Relaxed surfaces of InCr2W2O3F9 (R32)

Miller indices refer to the conventional cell with roughly a = 5.3 Å, c = 28.4 Å. A slab's termination, or an adsorbate's site, needn't be the most stable one. Unless it was free, the lattice is the bulk crystal's, which may come from another functional.

A (10-11) slab (6 Cr, 27 F, 3 In, 9 O and 6 W atoms, net moment 1 μB), relaxed in r2SCAN+U with the first 19 atoms held:
51
Lattice="5.2412 0 0 -2.6206 9.7171 0 0 0 27.6766" pbc="T T F"
O 4.232 0.272 11.339
F 2.002 5.212 11.854
O 1.611 0.434 12.368
Cr 0 1.469 12.444
F 3.641 2.674 12.559
F 0.539 8.036 12.964
F 1.061 2.819 13.482
W 2.621 4.189 13.547
F -1.001 5.482 13.566
In 2.621 0.707 14.095
O 4.64 0.707 14.095
F 1.62 5.649 14.625
W 0 6.942 14.644
F -1.559 8.311 14.709
F 3.16 3.094 15.227
F 1.02 8.457 15.632
Cr 2.621 9.662 15.747
O 1.611 0.979 15.823
F -0.618 5.919 16.337
F -0.7 4.666 7.769
O 4.177 0.333 7.904
F 1.034 2.37 8.113
Cr 2.652 1.158 8.301
F 3.128 7.501 8.682
W -0.002 3.701 9.213
F 1.687 4.742 9.184
F 3.541 2.736 9.32
In 2.543 9.431 9.514
O 1.924 0.082 9.685
W 2.653 6.292 10.233
F 1.035 7.623 10.19
F -0.911 5.084 10.42
F 0.533 2.583 10.796
F -1.616 7.773 11.258
Cr -0.017 8.993 11.273
O 4.273 1.135 16.918
Cr 2.635 2.128 16.919
F 1.042 3.352 16.858
F -2.135 8.702 17.455
F 1.816 5.805 17.805
W 0.031 4.744 17.941
F 3.627 3.494 18.021
O 2.005 1.313 18.528
In 0.001 1.588 18.716
W 2.797 7.278 18.829
F 0.938 8.107 18.899
F -0.997 5.969 19.316
F 0.527 3.553 19.501
Cr 2.767 0.048 19.727
F -1.475 8.61 20.01
O 4.252 0.875 20.275

A (01-18) slab (8 Cr, 36 F, 4 In, 12 O and 8 W atoms), relaxed in r2SCAN+U:
68
Lattice="5.2412 0 0 0 15.448 0 0 0 26.9275" pbc="T T F"
F 0.3 5.885 7.356
F 0.924 2.475 7.81
O 1.707 13.447 8.263
F 3.599 1.481 8.671
O 4.85 11.934 9.056
W 5.222 6.085 9.201
F 0.536 8.072 9.204
In 2.843 12.107 9.173
F 4.583 4.109 9.349
Cr 0.272 13.712 9.296
W 5.206 2.136 9.365
Cr 0.156 10.054 9.426
F 0.611 0.204 9.454
O 1.979 10.485 9.982
F 3.697 14.136 10.215
F 1.51 2.767 10.55
F 3.717 6.615 10.55
O 4.226 9.537 10.935
F 1.023 13.435 11.032
F 0.925 6.053 11.073
F 4.319 1.94 11.232
Cr 2.654 10.114 11.747
F 3.266 12.059 11.754
O 1.985 8.312 11.94
In 5.213 8.205 12.062
W 2.735 14.045 12.061
Cr 2.558 6.505 12.18
F 2.071 0.541 12.278
W 2.619 2.535 12.309
F 3.082 4.557 12.374
F 1.022 10.709 12.822
F 4.428 14.725 13.032
O 4.122 6.926 13.186
F 0.985 3.161 13.402
F 3.607 9.956 13.527
O 1.501 6.191 13.742
F 1.807 13.839 13.897
F 3.642 2.409 14.107
F 0.463 8.56 14.553
W 0 10.582 14.62
Cr 5.179 6.613 14.748
F 4.691 12.576 14.654
In 2.592 4.912 14.867
W 0.115 14.52 14.868
O 4.605 4.805 14.989
F 0.645 1.058 15.175
Cr 0.033 3.004 15.181
F 1.7 11.178 15.696
F 3.546 7.065 15.856
F 3.644 15.13 15.898
O 1.605 3.58 15.994
F 1.097 6.502 16.378
F 4.131 10.347 16.379
F 1.077 14.43 16.715
O 4.599 2.632 16.947
Cr 2.777 3.064 17.503
F 3.232 12.914 17.476
F 1.963 9.009 17.578
W 2.586 10.981 17.562
Cr 2.893 14.853 17.634
F 3.157 5.046 17.724
W 2.601 7.033 17.727
In 0.222 1.01 17.756
O 2.23 1.183 17.873
F 0.978 11.637 18.253
O 4.328 15.119 18.666
F 3.546 10.641 19.117
F 2.921 7.234 19.572

A (11-23) slab (10 Cr, 45 F, 5 In, 15 O and 10 W atoms), relaxed in r2SCAN+U with the first 33 atoms held:
85
Lattice="9.078 0 0 -1.513 9.9499 0 0 0 27.1619" pbc="T T F"
Cr 1.513 7.595 11.493
F -0.024 6.322 11.704
In 7.565 8.569 11.759
Cr 4.539 9.544 12.025
F 4.318 3.513 12.057
F 7.786 3.513 12.057
F 2.749 6.185 12.208
F 6.353 6.196 12.168
F 1.513 3.412 12.426
W 0 2.02 12.687
F 7.589 0.583 12.854
F 1.212 0.456 13.317
O 1.277 8.145 13.313
O 4.775 8.145 13.313
F 4.816 0.445 13.357
W 3.026 4.479 13.358
O 7.565 8.038 13.707
Cr 6.052 6.905 14.021
F 4.515 5.632 14.232
In 3.026 7.879 14.287
F -0.221 2.823 14.585
F 3.247 2.823 14.585
Cr 0 8.854 14.553
F 1.814 5.505 14.696
F 7.288 5.494 14.736
F 6.052 2.722 14.954
W 4.539 1.33 15.215
F 1.537 9.842 15.382
O 0.236 7.455 15.841
O 5.816 7.455 15.841
F 4.238 9.716 15.846
W 7.565 3.788 15.886
F -1.236 9.705 15.885
F 8.217 3.237 6.092
F 4.74 5.136 7.468
W 0.174 3.538 7.594
F 1.837 4.753 7.787
O 1.115 9.579 8.188
O 4.206 7.697 8.54
F 5.031 1.325 8.614
F 1.268 2.203 8.576
W 3.415 5.975 8.562
O 7.438 9.484 8.626
Cr 6.188 8.366 9.002
In 2.806 9.283 9.147
Cr 1.455 0.287 9.432
F -0.152 4.208 9.515
F 7.01 6.655 9.456
F 3.381 4.26 9.674
F 1.872 6.786 9.683
F 6.129 3.968 9.926
W 4.577 2.601 10.202
F 3.015 1.256 10.398
O 0.19 8.762 10.699
W 7.559 5.147 10.823
O 5.789 8.76 10.786
F 0.201 1.06 10.881
F 5.876 1.209 10.949
O 3.018 8.76 11.134
O 3.02 7.321 16.221
Cr 1.537 6.193 16.56
F 0.039 4.804 16.779
F 7.8 1.969 16.928
In 7.586 7.453 16.895
F 4.205 2.279 17.105
F 2.752 4.623 17.071
Cr 4.484 8.113 17.13
F 6.118 4.536 17.157
F 1.409 2.092 17.376
W -0.019 0.664 17.748
F 6.135 9.144 17.918
F -0.378 9.161 18.204
W 2.902 3.124 18.379
O 1.233 6.544 18.376
O 4.667 6.746 18.441
F 3.322 8.987 18.358
O 7.428 6.499 18.654
Cr 5.904 5.419 18.823
Cr -0.115 5.373 19.15
F 4.408 4.141 19.292
F 1.487 4.013 19.414
F -0.2 1.347 19.46
F 3.016 1.689 19.569
F 7.326 4.263 19.61
In 2.797 7.286 19.696

A (0001) slab (8 Cr, 36 F, 4 In, 12 O and 8 W atoms, net moment 2 μB), relaxed in r2SCAN+U with the first 36 atoms held:
68
Lattice="5.2412 0 0 0 9.078 0 0 0 33.9372" pbc="T T F"
W 2.621 1.513 11.905
W 0 6.052 11.905
F 1.62 0.221 13.179
F 4.24 1.292 13.179
F 2.002 3.026 13.179
F 4.24 4.76 13.179
F 1.62 5.831 13.179
F 4.623 7.565 13.179
W 0 0 14.454
W 2.621 4.539 14.454
F 0.539 1.489 15.796
F 3.641 3.327 15.796
F 1.061 4.262 15.796
F 3.16 6.028 15.796
F 1.02 7.866 15.796
F 3.682 8.801 15.796
Cr 0 3.026 16.969
Cr 2.621 7.565 16.969
In 0 0 17.979
O 2.019 0 17.979
O 4.232 1.749 17.979
O 1.611 2.79 17.979
In 2.621 4.539 17.979
O 4.64 4.539 17.979
O 1.611 6.288 17.979
O 4.232 7.329 17.979
Cr 2.621 1.513 18.989
Cr 0 6.052 18.989
F 3.682 0.277 20.161
F 1.02 1.212 20.161
F 3.16 3.05 20.161
F 1.061 4.816 20.161
F 3.641 5.751 20.161
F 0.539 7.589 20.161
W 0 0 21.504
W 2.621 4.539 21.504
O 1.514 7.053 8.079
O 1.375 3.542 8.199
Cr 0.37 8.73 8.161
O 4.747 1.394 8.274
In 2.868 2.242 8.269
O 4.144 4.041 8.319
In 0.151 5.601 8.345
O 4.25 7.565 8.412
O 1.995 0.337 8.687
Cr 0.054 2.923 9.354
Cr 2.686 7.766 9.493
F 0.531 4.639 10.444
F 3.591 2.663 10.476
F 3.608 6.289 10.59
F 0.985 1.876 10.721
F 1.078 7.403 10.714
F 3.421 8.972 10.864
F 4.32 4.351 22.632
F 4.122 7.627 22.575
F 1.726 8.794 22.696
F 4.592 1.424 22.838
F 1.646 3.269 22.803
F 1.964 6.086 22.763
W 2.751 7.487 23.999
W 5.199 3.133 24.075
F 0.654 4.719 24.967
F 3.843 8.886 25.032
F 3.512 6.214 25.093
F 3.464 2.694 25.155
F 1.444 8.338 25.19
Cr 2.402 1.1 25.346
F 0.763 2.012 25.635

A (10-14) slab (6 Cr, 27 F, 3 In, 9 O and 6 W atoms, net moment 4 μB), relaxed in r2SCAN+U with the first 22 atoms held:
51
Lattice="5.2412 0 0 0 11.3472 0 0 0 26.4501" pbc="T T F"
F 3.16 1.444 11.21
In 2.621 4.085 11.305
O 4.64 4.085 11.305
F 4.623 9.758 11.305
F 3.16 6.725 11.401
F 1.061 2.387 12.704
O 1.611 5.017 12.785
F 1.62 10.683 12.772
F 1.02 7.705 12.956
Cr 0 4.037 13.124
W 2.621 1.103 13.185
Cr 2.621 6.553 13.326
W 0 9.487 13.265
F 3.641 2.885 13.494
O 4.232 5.573 13.666
F 3.682 8.204 13.746
F 4.24 11.254 13.678
F 0.539 3.865 15.049
F 2.002 0.832 15.145
In 0 6.505 15.145
O 2.019 6.505 15.145
F 0.539 9.146 15.241
In 0.075 1.458 7.084
F 0.413 10.57 7.429
O 2.067 1.77 7.455
F 1.98 7.211 7.706
O 4.32 2.589 8.768
F 3.606 11.261 8.91
F 3.669 5.348 9.139
F 4.197 8.229 9.128
Cr 2.619 1.64 9.161
W 2.625 7.092 9.444
W 0.005 10.115 9.353
Cr 5.207 3.995 9.517
F 1.054 0.485 9.724
O 1.653 3.227 9.769
F 1.623 8.821 9.844
F 1.128 5.875 9.907
F 4.185 1.684 16.328
F 3.642 4.638 16.623
O 4.271 7.3 16.726
W 5.222 3.408 16.914
F 3.751 10.177 16.895
W 2.679 0.453 17.034
Cr 2.573 6.519 16.977
F 1.566 2.161 17.38
F 1.02 5.077 17.402
Cr 0.115 8.83 17.372
F 1.201 10.657 17.617
O 1.64 7.779 17.757
F 3.44 0.944 18.679

A (11-26) slab (10 Cr, 45 F, 5 In, 15 O and 10 W atoms), relaxed in r2SCAN+U with the first 34 atoms held:
85
Lattice="9.078 0 0 3.026 10.9363 0 0 0 27.0471" pbc="T T F"
F 4.318 2.18 11.414
F 7.786 2.18 11.414
O 5.816 7.652 11.407
O 9.314 7.652 11.407
F 10.615 10.081 11.512
W 9.078 0.582 11.682
F 9.054 4.995 11.72
F 1.513 1.997 11.75
Cr 10.591 6.282 11.809
O 3.026 7.457 11.765
F 4.238 9.851 11.934
F 7.842 9.831 11.97
F 6.353 4.764 12.142
F 2.749 4.745 12.178
In 7.565 7.169 12.293
Cr 4.539 8.055 12.777
W 3.026 2.819 12.903
F 3.247 0.924 13.714
F 8.857 0.924 13.714
O 4.775 6.397 13.707
O 10.355 6.397 13.707
F 6.076 8.825 13.812
F 4.515 3.739 14.02
W 7.565 10.262 13.982
F 6.052 0.741 14.05
Cr 6.052 5.026 14.109
O 7.565 6.201 14.065
F 8.777 8.595 14.234
F 3.303 8.575 14.27
F 1.814 3.508 14.442
F 7.288 3.489 14.478
In 3.026 5.913 14.593
Cr 9.078 6.799 15.077
W 7.565 1.563 15.204
F 2.23 5.876 7.373
F 4.827 2.056 7.563
F 5.464 5.614 8.66
W 3.5 5.78 8.7
O 4.119 7.567 8.994
O 10.148 8.905 9.061
F 3.527 3.838 9.24
F 8.818 3.55 9.318
F 2.923 0.874 9.388
W 4.465 1.915 9.383
O 7.416 8.598 9.418
Cr 6.045 7.595 9.49
F 5.538 0.253 9.693
F 6.107 3.114 9.709
F 1.809 5.904 9.847
F 3.33 10.8 9.794
F 7.494 5.855 10.062
In 2.74 8.728 10.092
Cr 8.93 9.289 10.344
W 7.64 4.035 10.666
F 10.895 10.505 15.846
O 5.812 5.123 16
O 9.328 5.155 16.012
F 7.433 10.669 15.984
F 10.664 7.634 16.097
F 9.026 2.511 16.338
W 3.081 9.032 16.257
F 4.516 10.478 16.287
O 3.011 5.034 16.391
Cr 1.574 3.782 16.469
F 4.241 7.467 16.472
F 2.818 2.28 16.644
F 6.439 2.337 16.7
F 7.889 7.263 16.728
In 7.581 4.5 16.811
Cr 4.561 5.459 17.391
W 3.062 0.404 17.462
F 6.271 9.322 17.958
F 2.913 9.235 18.099
O 1.305 3.955 18.305
F 5.998 6.416 18.381
F 4.587 1.26 18.584
O 4.391 4.14 18.616
W 7.462 7.841 18.744
Cr 5.785 2.839 18.774
O 7.413 3.918 18.763
F 1.919 1.129 18.939
Cr 9.04 4.741 19.347
In 2.657 3.201 19.913
F 8.32 6.453 20.014
F 8.1 9.111 19.989

A (11-20) slab (8 Cr, 36 F, 4 In, 12 O and 8 W atoms), relaxed in r2SCAN+U with the first 24 atoms held:
68
Lattice="9.078 0 0 3.026 9.5986 0 0 0 25.1812" pbc="T T F"
O 4.539 0 10.949
F 1.513 4.799 10.932
In 0 0 11.55
Cr 6.052 1.01 11.55
W 9.078 3.525 11.55
W 3.026 6.073 11.55
Cr 6.052 8.588 11.55
F 7.589 2.182 12.089
F 4.515 7.416 12.089
F 1.212 2.182 12.57
F 4.816 2.182 12.611
F 7.288 7.416 12.611
F 10.892 7.416 12.57
O 2.79 0 13.161
O 6.288 0 13.161
F 3.247 4.799 13.17
F 8.857 4.799 13.17
O 0 0 13.569
F 6.052 4.799 13.552
In 4.539 0 14.171
Cr 1.513 1.01 14.171
W 4.539 3.525 14.171
W 7.565 6.073 14.171
Cr 10.591 8.588 14.171
F 4.835 2.197 7.684
F 7.417 7.377 7.673
O 2.716 0.131 7.951
F 3.356 4.684 8.016
O 9.398 9.359 8.018
F 8.815 4.845 8.101
O 12.076 9.524 8.436
F 6.076 4.807 8.516
In 7.533 9.584 8.751
Cr 1.501 0.941 8.974
W 4.487 3.557 8.976
W 7.688 6.033 8.997
Cr 10.673 8.732 8.952
F 2.89 2.383 9.47
F 9.301 7.167 9.495
F 9.277 2.146 10.031
F 2.748 7.419 10.005
F 5.724 2.39 10.11
F 6.43 7.222 10.085
O 1.756 0.006 10.578
F 4.349 4.723 10.617
F 7.737 4.876 10.648
O 10.34 9.579 10.569
F 3.099 2.158 14.725
F 9.032 7.455 14.729
F 9.343 2.457 15.015
F 2.739 7.213 15.064
F 6.469 7.504 15.107
F 5.901 2.413 15.269
F 4.32 4.985 15.635
F 7.849 4.666 15.677
O 1.64 0.216 15.89
O 10.486 9.518 15.855
O 4.647 0.189 16.232
F 1.573 4.932 16.288
Cr 6.269 1.041 16.49
Cr 6.022 8.804 16.736
W 9.229 3.509 16.754
W 3.11 6.223 16.823
F 7.624 2.254 17.29
F 4.772 7.368 17.361
In 0.148 0.056 17.529
F 10.094 3.289 18.436
F 2.488 6.367 18.611

A (1 0 -1 10) slab (10 Cr, 45 F, 5 In, 15 O and 10 W atoms), relaxed in r2SCAN+U with the first 31 atoms held:
85
Lattice="5.2412 0 0 0 17.9179 0 0 0 26.6747" pbc="T T F"
F 3.641 14.231 11.405
F 4.623 1.293 11.465
F 3.641 6.274 11.525
In 0 10.252 11.465
O 2.019 10.252 11.465
F 1.061 15.02 11.905
W 2.621 4.531 12.01
Cr 0 13.349 12.233
F 1.62 2.758 12.394
O 4.232 11.729 12.402
F 0.539 7.826 12.51
F 3.16 16.512 12.851
F 4.24 3.662 12.968
O 1.611 12.608 12.96
Cr 2.621 10.989 13.128
W 0 1.888 13.351
F 3.682 9.317 13.456
F 1.02 0.146 13.836
F 2.002 5.126 13.897
In 2.621 14.085 13.897
O 4.64 14.085 13.897
F 1.02 10.106 13.957
F 3.682 0.935 14.337
W 0 8.364 14.442
Cr 2.621 17.181 14.665
F 4.24 6.59 14.825
O 1.611 15.562 14.833
F 3.16 11.659 14.942
F 0.539 2.427 15.283
F 1.62 7.495 15.399
O 4.232 16.441 15.391
F 0.955 12.14 6.854
O 4.176 4.042 7.673
F 0.625 0.254 7.914
F 3.038 8.657 8.03
F 4.231 13.683 8.089
Cr 2.592 3.256 8.221
O 1.598 4.949 8.182
W 0.049 12.205 8.441
In 2.645 6.621 8.592
F 3.514 1.479 8.87
Cr 5.192 4.562 9.048
F 1.077 10.502 8.955
O 4.619 6.377 9.08
F 1.848 15.255 9.189
F 0.835 2.584 9.259
F 3.848 11.195 9.389
W 5.169 0.728 9.568
Cr 2.61 9.426 9.792
F 4.203 16.904 9.92
O 1.609 7.832 9.958
F 3.601 3.907 10.283
F 0.456 12.597 10.357
O 4.244 8.778 10.517
F 1.489 17.805 10.497
Cr 5.217 7.143 10.704
W 2.575 15.957 10.866
F 0.937 5.31 10.952
Cr 5.22 14.82 15.54
W 2.62 5.698 15.811
F 0.999 13.12 15.828
F 3.67 3.965 16.215
F 3.529 13.982 16.213
F 4.777 9.164 16.348
O 2.012 17.904 16.32
In 5.205 0.047 16.357
F 1.009 4.841 16.778
W 2.573 12.306 16.856
Cr 5.227 3.172 17.209
O 4.249 1.5 17.339
F 1.495 10.533 17.319
F 0.21 15.104 17.479
F 3.088 6.15 17.733
F 4.195 11.398 17.813
Cr 2.574 0.873 17.906
O 1.671 2.491 17.961
W 5.172 9.633 18.265
W 1.941 15.72 18.441
F 2.222 13.565 18.465
F 0.937 8.091 18.608
F 3.511 17.107 18.603
F 1.067 17.654 18.619
O 4.661 3.801 18.819
In 2.664 4.22 18.862
F 4.272 9.661 19.874

A (0 1 -1 11) slab (10 Cr, 45 F, 5 In, 15 O and 10 W atoms, net moment 1.7 μB), relaxed in r2SCAN+U with the first 37 atoms held:
85
Lattice="5.2412 0 0 2.6206 19.2126 0 0 0 28.0436" pbc="T T F"
F 1.02 5.277 11.603
F 4.623 18.989 11.754
F 3.641 13.489 11.905
O 4.232 8.932 12.014
W 2.621 1.724 12.102
F 6.302 12.679 12.372
F 3.16 3.684 12.521
F 6.861 17.487 12.62
Cr 2.621 5.601 12.769
O 2.019 7.417 12.888
In 5.241 7.417 12.888
Cr 2.621 9.232 13.007
F 4.24 16.559 13.156
F 3.16 11.149 13.255
F 1.061 2.154 13.404
W 2.621 13.11 13.674
O 4.232 5.902 13.762
F 3.641 1.345 13.871
F 7.243 15.057 14.022
F 6.261 9.557 14.173
O 1.611 5 14.282
W 2.621 17.004 14.37
F 3.682 8.747 14.64
F 3.16 18.965 14.789
F 4.24 13.555 14.888
Cr 5.241 1.669 15.037
In 2.621 3.485 15.156
O 4.64 3.485 15.156
Cr 5.241 5.3 15.275
F 6.861 12.627 15.423
F 5.781 7.217 15.522
F 6.302 17.435 15.671
W 5.241 9.178 15.942
O 1.611 1.97 16.029
F 3.641 16.625 16.138
F 4.623 11.125 16.289
F 3.641 5.625 16.441
O 3.959 17.114 7.206
F 0.896 2.528 7.72
O 6.95 15.632 7.777
F 5.551 5.867 7.924
In 4.979 15.777 8.209
Cr 2.454 17.403 8.221
F 3.568 1.326 8.342
Cr 2.507 14.165 8.677
F 3.133 19.145 8.926
O 4.41 13.93 9.077
W 5.171 1.842 9.153
F 4.551 3.785 9.54
F 6.104 17.497 9.559
O 6.923 12.794 9.716
W 5.281 5.697 9.78
F 5.811 7.671 10.129
F 3.715 16.518 10.128
F 1.49 2.242 10.432
O 4.703 11.413 10.422
Cr 5.311 9.573 10.535
Cr 5.31 13.244 10.613
In 2.736 11.524 10.858
F 4.309 1.292 10.957
F 5.91 15.09 11.045
F 3.789 6.073 11.185
O 1.809 9.831 11.376
W 5.237 17.041 11.389
O 4.467 1.018 16.698
W 5.233 13.062 16.666
F 1.171 4.85 16.865
F 5.812 15.014 16.922
F 1.69 9.598 17.062
Cr 5.413 16.911 17.279
In 2.718 18.537 17.367
Cr 2.709 1.318 17.486
F 3.651 13.593 17.491
F 4.135 8.606 17.616
O 4.72 18.667 17.641
F 3.169 3.237 17.875
F 6.202 12.49 18.135
W 2.687 5.225 18.265
O 6.86 17.171 18.303
F 2.099 7.182 18.548
W 2.638 9.17 18.885
F 3.449 10.852 18.928
F 6.172 9.307 19.581
F 3.033 5.068 20.108
F 3.477 8.686 20.485

A (10-17) slab (16 Cr, 72 F, 8 In, 24 O and 16 W atoms, net moment 4.3 μB), relaxed in r2SCAN+U with the first 74 atoms held:
136
Lattice="10.4824 0 0 -2.6206 14.2935 0 0 0 29.3635" pbc="T T F"
O 1.611 4.659 11.592
O 6.852 4.659 11.592
Cr 2.621 6.284 11.702
Cr 7.862 6.284 11.702
F 3.682 7.987 11.663
F 8.923 7.987 11.663
F 2.002 12.192 11.942
F 7.243 12.192 11.942
F 1.061 2.103 12.221
F 6.302 2.103 12.221
Cr 0 3.806 12.183
Cr 5.241 3.806 12.183
O 4.232 5.431 12.292
O 9.473 5.431 12.292
F 3.641 2.796 12.849
F 8.882 2.796 12.849
F 0.539 9.296 12.849
F 5.781 9.296 12.849
W 2.621 0.996 13.03
W 7.862 0.996 13.03
F -1.001 13.476 13.107
F 4.24 13.476 13.107
In 0 6.727 13.466
O 2.019 6.727 13.466
In 5.241 6.727 13.466
O 7.261 6.727 13.466
F 1.62 14.27 13.826
F 6.861 14.27 13.826
W 2.621 12.457 13.902
W 7.862 12.457 13.902
F 0.539 4.158 14.083
F 5.781 4.158 14.083
F -1.601 10.658 14.084
F 3.641 10.658 14.084
O -1.01 8.022 14.641
O 4.232 8.022 14.641
Cr 0 9.647 14.75
Cr 5.241 9.647 14.75
F 1.061 11.35 14.711
F 6.302 11.35 14.711
F 2.002 1.261 14.99
F 7.243 1.261 14.99
Cr 2.621 7.169 15.231
Cr 7.862 7.169 15.231
F 3.682 5.467 15.27
F 8.923 5.467 15.27
O 1.611 8.794 15.34
O 6.852 8.794 15.34
F 1.02 6.159 15.897
F 6.261 6.159 15.897
F -2.081 12.659 15.897
F 3.16 12.659 15.897
W 0 4.359 16.078
W 5.241 4.359 16.078
F 4.24 2.546 16.155
F 9.481 2.546 16.155
O -0.601 10.09 16.514
In 2.621 10.09 16.514
O 4.64 10.09 16.514
In 7.862 10.09 16.514
F 1.62 3.34 16.874
F 6.861 3.34 16.874
W 2.621 1.527 16.95
W 7.862 1.527 16.95
F 3.16 7.521 17.131
F 8.401 7.521 17.131
F 1.02 14.021 17.132
F 6.261 14.021 17.132
O 1.611 11.386 17.689
O 6.852 11.386 17.689
F 1.061 0.42 17.759
F 6.302 0.42 17.759
Cr 2.621 13.01 17.798
Cr 7.862 13.01 17.798
In 2.921 13.696 6.695
O 4.944 14.084 7.297
In 7.05 14.05 7.392
O 1.027 0.682 7.557
O 4.239 0.623 7.883
F 2.918 11.883 7.904
F 8.01 12.192 7.875
O 9.098 1.464 8.548
Cr 2.531 0.256 8.677
Cr 0.362 2.116 8.865
O 2.443 2.231 8.945
Cr 4.685 2.2 8.935
F -0.669 8.646 8.987
F 4.599 8.742 8.972
Cr 7.597 0.478 9.114
O 6.623 2.122 9.147
F 0.694 12.799 9.147
F 6.195 13.162 9.404
W 2.473 11.939 9.898
F -1.566 13.848 9.931
F 3.471 13.767 9.864
F 1.582 10.093 9.954
F 6.79 10.263 9.991
W 7.853 12.025 9.961
In 7.877 3.183 10.38
O -0.542 3.355 10.382
O 4.6 3.497 10.428
In 2.622 3.141 10.742
F -1.048 10.902 10.677
F 4.153 10.959 10.655
W -0.019 9.081 10.77
W 5.212 9.146 10.773
F 8.261 0.946 11.012
F 1.065 7.255 11.004
F 6.309 7.309 11.023
F 3.223 0.908 11.089
F -0.53 4.386 18.131
F 4.711 4.386 18.133
Cr -0.107 10.664 18.223
Cr 5.134 10.665 18.224
F 1.469 6.024 18.389
F 6.7 6.032 18.386
F 0.96 8.904 18.47
F 6.2 8.906 18.476
O -1.172 12.124 18.455
O 4.07 12.125 18.456
F 3.289 1.879 18.678
F 8.53 1.879 18.676
F -1.634 9.476 18.993
F 3.605 9.477 18.991
W 2.511 7.685 19.069
W 7.752 7.686 19.069
F -0.945 6.741 19.489
F 4.294 6.741 19.501
W 0.35 5.215 19.847
W 5.592 5.215 19.848
F 1.636 3.881 20.036
F 6.874 3.875 20.017
F 1.497 6.791 20.746
F 6.741 6.792 20.746
F -0.797 4.73 21.244
F 4.464 4.737 21.263
